Relaxed structures from a DFT study of interstitial H in amorphous Ga2O3

They can include metastable forms and reference structures, such as a clean host or a free molecule. Learned potentials proposed many of the starting structures, and made any amorphous part.

A periodic cell (72 Ga, 1 H and 108 O atoms, charge -1), relaxed in r2SCAN:
181
Lattice="12.8193 0 0 0 12.8193 0 0 0 12.8193" pbc="T T T"
O 3.827 7.975 0.07
O 11.753 9.793 0.055
Ga 8.308 9.311 0.167
O 10.64 2.378 0.394
Ga 11.517 3.992 0.412
O 8.148 3.867 0.526
O 1.695 9.785 0.516
O 2.848 12.603 0.452
Ga 6.49 1.68 0.617
O 5.829 12.792 0.555
Ga 1.95 4.66 0.808
O 0.388 7.472 0.849
O 8.202 11.039 0.831
Ga 4.757 6.508 0.867
O 10.235 12.483 0.933
Ga 3.246 10.807 1.039
Ga 11.381 7.049 1.16
O 6.562 5.562 1.33
O 8.665 8.089 1.417
O 2.048 2.858 1.645
O 10.942 5.303 1.634
Ga 2.702 1.127 1.699
Ga 0.189 9.254 1.704
Ga 11.121 1.199 1.78
O 3.583 5.413 1.77
O 5.069 10.625 1.913
Ga 7.368 7.063 2.057
O 5.639 7.763 2.082
Ga 7.314 4.007 2.229
O 6.662 2.278 2.348
Ga 8.981 12.078 2.285
O 4.367 1.115 2.542
O 11.967 3.071 2.513
O 1.031 5.11 2.512
O 11.468 8.301 2.504
Ga 5.535 12.344 2.451
O 12.387 10.701 2.768
O 2.705 10.885 2.833
Ga 12.758 12.545 2.757
O 9.636 0.944 3.05
O 1.492 8.37 3.01
O 1.687 0.491 3.131
Ga 0.917 3.292 3.058
Ga 5.434 9.298 3.079
O 7.259 12.248 3.17
O 8.808 4.037 3.339
Ga 10.704 4.145 3.337
Ga 5.148 2.537 3.534
Ga 4.085 5.125 3.547
Ga 1.394 6.62 3.489
O 5.805 4.372 3.577
O 9.467 10.843 3.599
Ga 10.894 9.605 3.67
O 7.766 6.668 3.825
O 3.497 3.439 4.12
O 6.999 9.45 4.072
Ga 2.429 9.479 4.081
Ga 2.832 12.229 4.254
O 4.237 9.01 4.43
O 4.728 12.148 4.394
O 2.98 6.285 4.472
O 12.37 0.171 4.614
Ga 7.831 11.051 4.555
Ga 8.574 5.255 4.697
O 10.458 5.481 4.687
Ga 9.6 1.367 4.829
O 9.898 8.293 4.821
O 10.826 2.788 4.949
O 1.027 2.942 4.861
Ga 8.077 8.163 4.882
O 0.449 6.774 5.122
O 1.834 10.857 5.138
O 5.697 2 5.235
O 11.62 10.043 5.39
Ga 0.722 1.204 5.545
Ga 5.716 0.214 5.669
O 2.432 0.568 5.786
Ga 2.648 3.433 5.752
Ga 11.644 6.307 5.825
Ga 11.618 11.829 5.822
O 8.311 2.118 5.923
O 9.956 12.635 5.923
O 7.284 12.113 5.983
O 7.519 4.876 6.101
O 2.428 8.577 6.211
Ga 6.553 3.251 6.322
Ga 1.971 6.751 6.317
Ga 4.281 8.766 6.262
O 8.533 9.906 6.293
O 7.221 7.597 6.462
Ga 10.375 9.165 6.503
Ga 11.491 3.209 6.589
O 12.324 4.817 6.754
O 2.334 4.952 6.843
Ga 1.463 10.6 6.903
O 5.158 4.445 6.994
Ga 6.226 6.032 7.022
O 12.767 1.932 7.09
O 10.852 7.399 7.126
O 5.484 9.875 7.13
O 0.086 11.934 7.138
O 3.241 2.543 7.249
O 4.669 7.208 7.21
Ga 8.841 11.745 7.285
O 5.003 0.178 7.405
Ga 7.223 9.194 7.492
Ga 3.105 0.604 7.579
Ga 8.778 2.1 7.712
O 10.406 10.589 7.84
O 2.922 11.364 7.77
O 10.268 3.16 7.993
O 7.12 2.787 8.074
O 1.049 6.841 8.076
O 0.489 9.728 8.218
Ga 5.641 11.458 8.184
Ga 3.58 4.116 8.29
Ga 0.627 5.038 8.311
O 9.003 0.424 8.435
O 7.454 10.996 8.491
Ga 12.014 11.042 8.743
Ga 0.285 1.277 8.816
O 6.623 5.77 8.855
Ga 10.855 6.74 8.887
Ga 4.161 7.438 8.998
O 2.034 0.844 9.096
O 2.903 8.756 9.106
O 7.697 8.615 9.181
O 11.797 0.058 9.263
O 1.739 3.981 9.323
O 11.801 5.185 9.297
Ga 0.859 8.267 9.287
Ga 6.576 3.959 9.357
O 3.586 5.759 9.397
Ga 3.14 10.552 9.422
O 4.81 3.407 9.668
O 9.27 6.419 9.699
Ga 10.906 3.61 9.821
O 11.788 7.998 9.784
O 4.881 11.073 9.792
Ga 10.158 0.537 9.891
O 12.457 2.594 10.002
Ga 7.25 7.044 10.056
O 5.375 7.867 10.28
Ga 7.718 10.108 10.342
O 9.735 2.231 10.407
O 11.962 10.498 10.532
O 2.042 11.31 10.673
O 7.558 3.821 10.854
Ga 1.124 3.225 11.003
O 4.264 0.673 11.055
O 1.186 8.643 11.089
O 7.117 11.775 11.064
Ga 4.446 2.504 11.24
Ga 3.529 5.266 11.152
O 9.874 12.167 11.224
Ga 11.083 8.907 11.276
Ga 2.492 0.122 11.356
O 9.267 9.52 11.356
Ga 9.52 6.061 11.496
O 10.376 4.411 11.62
O 2.946 3.543 11.69
Ga 0.71 10.462 11.735
Ga 5.352 11.987 11.659
O 1.309 1.462 11.758
O 7.713 6.414 11.76
Ga 5.007 8.911 11.794
O 6.807 9.222 11.896
H 0.556 0.839 12.044
O 5.101 5.622 12.037
Ga 9.073 2.807 12.093
O 4.265 10.567 12.209
Ga 6.784 4.737 12.304
O 2.234 5.983 12.263
O 10.658 7.271 12.286
Ga 8.387 12.33 12.32
Ga 11.24 11.604 12.433
O 0.135 12.175 12.438
O 8.063 1.281 12.571
O 5.569 2.987 12.579
O 0.401 4.089 12.553
Ga 1.883 7.818 12.589

A periodic cell (72 Ga, 1 H and 108 O atoms, charge -1), relaxed in HSE06:
181
Lattice="12.8193 0 0 0 12.8193 0 0 0 12.8193" pbc="T T T"
O 11.758 9.802 0.036
O 3.824 7.963 0.06
Ga 8.301 9.327 0.157
O 10.638 2.4 0.406
Ga 11.514 4.01 0.392
O 8.138 3.867 0.514
O 1.696 9.778 0.525
O 2.844 12.594 0.509
Ga 6.493 1.681 0.612
O 5.835 12.793 0.555
Ga 1.95 4.648 0.803
O 8.223 11.054 0.818
Ga 4.756 6.501 0.861
O 0.39 7.482 0.851
O 10.252 12.495 0.948
Ga 11.384 7.067 1.146
Ga 3.241 10.791 1.068
O 6.568 5.573 1.322
O 8.639 8.1 1.398
O 10.961 5.317 1.62
Ga 2.712 1.129 1.748
O 2.037 2.846 1.656
Ga 0.205 9.252 1.722
Ga 11.121 1.217 1.79
O 3.589 5.396 1.754
O 5.062 10.63 1.93
Ga 7.358 7.073 2.056
O 5.63 7.767 2.076
Ga 7.311 4.015 2.217
O 6.669 2.287 2.336
Ga 8.988 12.089 2.282
Ga 5.541 12.348 2.447
O 4.39 1.125 2.541
O 11.954 3.085 2.53
O 1.04 5.108 2.502
O 11.457 8.32 2.485
O 12.387 10.704 2.762
Ga 12.761 12.545 2.765
O 2.712 10.841 2.865
O 1.478 8.358 3.038
O 9.64 0.947 3.058
Ga 0.899 3.302 3.053
Ga 5.432 9.295 3.083
O 1.701 0.457 3.153
O 7.263 12.249 3.158
O 8.806 4.068 3.321
Ga 10.694 4.168 3.327
Ga 5.173 2.537 3.541
Ga 4.086 5.109 3.526
Ga 1.401 6.604 3.494
O 5.808 4.373 3.555
O 9.462 10.848 3.59
Ga 10.889 9.614 3.662
O 7.77 6.684 3.82
O 3.523 3.43 4.125
Ga 2.433 9.438 4.122
O 6.999 9.457 4.068
Ga 2.835 12.194 4.272
O 4.253 8.993 4.439
O 4.729 12.162 4.393
O 2.985 6.26 4.451
Ga 7.829 11.057 4.541
O 12.376 0.169 4.621
Ga 8.568 5.269 4.688
O 10.452 5.486 4.689
Ga 9.603 1.374 4.833
O 1.05 2.937 4.847
O 9.89 8.307 4.814
Ga 8.072 8.174 4.883
O 10.814 2.802 4.955
O 0.449 6.74 5.122
O 5.723 2 5.237
O 1.851 10.829 5.168
O 11.603 10.056 5.38
Ga 0.73 1.209 5.535
Ga 5.718 0.214 5.671
Ga 2.659 3.444 5.743
O 2.422 0.545 5.795
Ga 11.644 6.295 5.831
Ga 11.607 11.835 5.82
O 8.318 2.119 5.93
O 9.951 12.64 5.923
O 7.287 12.11 5.971
O 7.516 4.88 6.087
O 2.451 8.529 6.186
Ga 6.561 3.253 6.33
Ga 1.958 6.734 6.32
Ga 4.294 8.741 6.266
O 8.528 9.903 6.298
O 7.22 7.6 6.457
Ga 10.371 9.169 6.49
Ga 11.484 3.206 6.592
O 12.321 4.812 6.766
O 2.347 4.954 6.836
Ga 1.456 10.651 6.929
O 5.174 4.445 7.009
Ga 6.239 6.03 7.033
O 12.756 1.928 7.071
O 10.856 7.404 7.117
O 5.479 9.871 7.13
O 0.064 11.938 7.141
O 3.251 2.552 7.232
O 4.696 7.21 7.236
Ga 8.834 11.745 7.281
O 4.999 0.167 7.399
Ga 7.217 9.197 7.488
Ga 3.106 0.618 7.572
Ga 8.779 2.094 7.715
O 10.403 10.59 7.826
O 2.927 11.366 7.791
O 10.269 3.15 7.999
O 7.128 2.79 8.075
O 1.048 6.839 8.082
O 0.495 9.738 8.216
Ga 5.626 11.448 8.186
Ga 3.584 4.116 8.285
Ga 0.615 5.045 8.326
O 9.005 0.421 8.438
O 7.443 10.999 8.485
Ga 12.001 11.043 8.739
Ga 0.277 1.273 8.795
O 6.637 5.762 8.858
Ga 10.855 6.752 8.88
O 2.017 0.851 9.049
Ga 4.156 7.436 9.01
O 2.903 8.758 9.113
O 7.667 8.62 9.181
O 11.79 0.061 9.256
O 1.739 3.996 9.322
O 11.785 5.19 9.291
Ga 0.857 8.277 9.283
Ga 6.569 3.953 9.356
O 3.598 5.751 9.404
Ga 3.135 10.556 9.438
O 4.808 3.39 9.662
O 9.274 6.448 9.695
Ga 10.909 3.607 9.819
O 11.789 8.002 9.782
O 4.878 11.067 9.799
Ga 10.159 0.536 9.893
O 12.466 2.602 9.981
Ga 7.242 7.045 10.053
O 5.366 7.861 10.293
Ga 7.703 10.109 10.337
O 9.751 2.229 10.42
O 11.963 10.495 10.518
O 2.047 11.305 10.697
O 7.554 3.817 10.847
Ga 1.13 3.219 10.99
O 4.239 0.658 11.089
O 1.186 8.64 11.089
O 7.112 11.776 11.062
Ga 4.439 2.49 11.232
Ga 3.527 5.258 11.155
O 9.888 12.18 11.24
Ga 11.072 8.922 11.264
O 9.255 9.531 11.345
Ga 2.487 0.083 11.453
Ga 9.521 6.072 11.483
O 10.375 4.423 11.612
O 1.309 1.453 11.735
O 2.946 3.536 11.681
O 7.714 6.406 11.743
Ga 0.696 10.449 11.738
Ga 5.351 11.983 11.668
Ga 5.002 8.914 11.798
O 6.798 9.236 11.893
H 0.548 0.86 12.017
O 5.099 5.608 12.04
Ga 9.074 2.806 12.096
O 4.267 10.568 12.229
Ga 6.784 4.735 12.291
O 2.233 5.975 12.266
O 10.651 7.285 12.279
Ga 8.385 12.334 12.305
O 0.143 12.168 12.429
O 0.405 4.074 12.547
Ga 11.247 11.616 12.455
O 8.068 1.28 12.574
O 5.572 2.97 12.558
Ga 1.879 7.812 12.585

A periodic cell (72 Ga and 108 O atoms), relaxed in r2SCAN:
180
Lattice="12.8193 0 0 0 12.8193 0 0 0 12.8193" pbc="T T T"
O 3.868 7.961 0.033
Ga 8.388 9.354 0.117
O 11.632 9.711 0.131
Ga 11.488 4.008 0.245
O 0.311 11.895 0.242
O 10.557 2.424 0.339
O 2.924 12.542 0.383
O 8.137 3.911 0.491
O 1.741 9.635 0.497
O 5.9 12.72 0.5
Ga 6.462 1.652 0.609
Ga 1.954 4.62 0.726
O 0.343 7.362 0.778
O 8.543 11.126 0.769
Ga 4.748 6.492 0.852
Ga 3.299 10.737 0.932
Ga 11.324 6.959 1.126
O 6.55 5.59 1.298
O 8.642 8.153 1.41
O 10.74 12.506 1.425
Ga 2.734 1.15 1.519
O 2.063 2.858 1.58
O 10.969 5.192 1.611
O 3.542 5.424 1.747
Ga 0.16 9.004 1.711
Ga 10.798 1.469 1.88
O 4.945 10.619 1.948
Ga 7.358 7.089 2.026
O 5.621 7.764 2.083
Ga 0.701 11.804 2.122
Ga 7.296 4.01 2.194
O 6.671 2.265 2.326
Ga 9.068 12.076 2.344
O 4.37 1.132 2.432
Ga 5.523 12.34 2.401
O 11.916 2.856 2.549
O 0.974 5.024 2.478
O 11.434 8.117 2.551
O 12.438 10.473 2.742
O 2.429 10.924 2.677
O 1.585 0.481 2.881
Ga 0.92 3.198 2.992
O 1.525 8.263 2.965
O 9.454 1.03 3.107
Ga 5.414 9.279 3.079
O 7.252 12.142 3.101
O 8.805 4.025 3.295
Ga 10.704 4.13 3.318
Ga 5.142 2.528 3.494
O 5.784 4.361 3.512
Ga 4.063 5.092 3.511
Ga 1.383 6.509 3.473
O 9.479 10.794 3.615
Ga 10.857 9.485 3.668
O 7.771 6.644 3.78
O 3.478 3.403 4.085
Ga 2.33 9.42 4.098
O 6.97 9.421 4.078
Ga 2.751 12.289 4.193
O 4.641 12.186 4.301
O 12.242 0.245 4.447
O 4.169 9.092 4.395
O 2.971 6.242 4.458
O 10.458 5.478 4.647
Ga 7.826 11.016 4.56
Ga 8.569 5.228 4.668
O 0.982 2.932 4.801
O 9.864 8.257 4.843
Ga 9.57 1.363 4.918
Ga 8.048 8.117 4.865
O 10.755 2.82 4.959
O 0.439 6.742 5.091
O 1.799 10.877 5.066
O 5.718 1.99 5.182
O 11.595 10.016 5.359
Ga 0.568 1.198 5.457
Ga 5.681 0.201 5.595
Ga 11.612 11.841 5.627
O 2.326 0.603 5.68
Ga 2.597 3.399 5.707
Ga 11.632 6.301 5.808
O 7.227 12.091 5.944
O 9.918 12.585 5.916
O 8.292 2.068 6.031
O 7.496 4.848 6.059
O 2.372 8.57 6.119
Ga 4.231 8.777 6.229
Ga 6.572 3.198 6.336
Ga 1.959 6.724 6.285
O 8.533 9.919 6.293
O 7.191 7.58 6.44
Ga 10.367 9.172 6.518
Ga 11.447 3.233 6.594
O 12.303 4.825 6.761
O 2.308 4.925 6.814
Ga 1.394 10.666 6.851
O 5.157 4.406 6.993
Ga 6.193 6.005 6.981
O 0.002 11.934 7.038
O 12.713 1.938 7.052
O 10.875 7.413 7.112
O 5.451 9.867 7.096
O 3.221 2.524 7.196
O 4.626 7.205 7.154
O 4.95 0.174 7.316
Ga 8.873 11.72 7.32
Ga 7.195 9.194 7.447
Ga 3.059 0.609 7.488
O 2.883 11.375 7.701
Ga 8.762 2.059 7.837
O 10.387 10.531 7.92
O 10.218 3.203 7.991
O 7.083 2.741 8.116
O 1.048 6.849 8.051
Ga 5.615 11.475 8.111
O 0.508 9.789 8.24
Ga 3.55 4.099 8.258
Ga 0.628 5.039 8.315
O 9.072 0.368 8.521
O 7.419 11.001 8.453
Ga 0.275 1.302 8.775
O 6.608 5.756 8.813
Ga 12.009 11.048 8.759
Ga 10.872 6.784 8.876
O 2.006 0.806 9.015
Ga 4.157 7.459 8.959
O 7.701 8.616 9.128
O 2.903 8.789 9.055
Ga 0.875 8.281 9.248
O 11.836 0.042 9.273
O 1.753 3.963 9.304
Ga 6.522 3.958 9.342
O 11.812 5.233 9.302
O 3.571 5.785 9.349
Ga 3.095 10.597 9.376
O 9.265 6.437 9.642
O 4.76 3.432 9.676
O 4.844 11.129 9.727
Ga 10.899 3.638 9.768
O 11.767 8.094 9.757
O 12.433 2.617 9.937
Ga 10.251 0.534 9.993
Ga 7.261 7.033 9.98
O 5.402 7.887 10.221
Ga 7.706 10.101 10.279
O 9.707 2.236 10.364
O 12.046 10.6 10.659
O 2.024 11.32 10.694
O 7.539 3.825 10.831
O 4.256 0.685 11.016
Ga 1.147 3.14 10.985
O 7.127 11.794 10.989
Ga 3.537 5.281 11.098
O 1.195 8.604 11.058
Ga 4.4 2.511 11.249
Ga 2.419 0.196 11.285
Ga 11.085 8.958 11.275
O 9.284 9.594 11.278
Ga 9.488 6.083 11.435
O 10.34 4.431 11.544
O 10.05 12.355 11.521
Ga 5.314 11.998 11.56
O 2.963 3.612 11.732
O 7.691 6.435 11.704
O 1.353 1.504 11.753
Ga 5.059 8.872 11.762
Ga 0.791 10.384 11.765
O 6.846 9.286 11.895
Ga 8.98 2.851 12.003
O 5.102 5.632 12.004
O 4.31 10.526 12.138
O 2.241 5.984 12.223
Ga 8.327 12.364 12.24
Ga 6.766 4.765 12.279
O 10.608 7.267 12.268
O 0.383 4.098 12.487
O 8.094 1.294 12.633
O 5.572 2.965 12.56
Ga 1.901 7.771 12.556
Ga 11.319 11.577 12.707
